Relaxed crystal structures

Sr2BeBr6 (C2), relaxed in r2SCAN+rVV10:
{"group": "C2", "cell": {"a": 19.865, "b": 5.242, "c": 5.231, "beta": 88.22}, "sites": [["Be", "2a", 0, 0, 0], ["Sr", "4c", 0.1583, 0.7234, 0.2518], ["Br", "4c", 0.0661, 0.2125, 0.2442], ["Br", "4c", 0.0661, 0.7399, 0.7709], ["Br", "4c", 0.2497, 0.2186, 0.2542]]}

Sr5Br8Cl2 (P4/n), relaxed in r2SCAN+rVV10:
{"group": "P4/n", "origin": 2, "cell": {"a": 11.448, "c": 6.932}, "sites": [["Sr", "2c", 0.25, 0.25, 0.1334], ["Sr", "8g", 0.0968, 0.6051, 0.2496], ["Cl", "2a", 0.25, 0.75, 0], ["Cl", "2b", 0.25, 0.75, 0.5], ["Br", "8g", 0.0366, 0.3404, 0.3712], ["Br", "8g", 0.0398, 0.1607, 0.8858]]}

SrBr2 (Pbca), relaxed in r2SCAN+rVV10:
{"group": "Pbca", "cell": {"a": 14.189, "b": 7.651, "c": 7.287}, "sites": [["Sr", "8c", 0.111, 0.4533, 0.2719], ["Br", "8c", 0.2, 0.1054, 0.1617], ["Br", "8c", 0.9673, 0.2669, 0.0034]]}

LiSrBr2Cl (Pnma), relaxed in r2SCAN+rVV10:
{"group": "Pnma", "cell": {"a": 7.671, "b": 9.603, "c": 6.825}, "sites": [["Sr", "4c", 0.1099, 0.25, 0.9872], ["Li", "4b", 0, 0, 0.5], ["Cl", "4c", 0.4696, 0.25, 0.1158], ["Br", "8d", 0.3171, 0.0573, 0.6752]]}

Sr2MgBr6 (P21/c), relaxed in r2SCAN:
{"group": "P2_1/n", "cell": {"a": 6.939, "b": 7.887, "c": 9.978, "beta": 88.67}, "sites": [["Mg", "2a", 0, 0, 0], ["Sr", "4e", 0.461, 0.1081, 0.2525], ["Br", "4e", 0.877, 0.9686, 0.2503], ["Br", "4e", 0.1621, 0.304, 0.0584], ["Br", "4e", 0.3197, 0.8307, 0.0585]]}
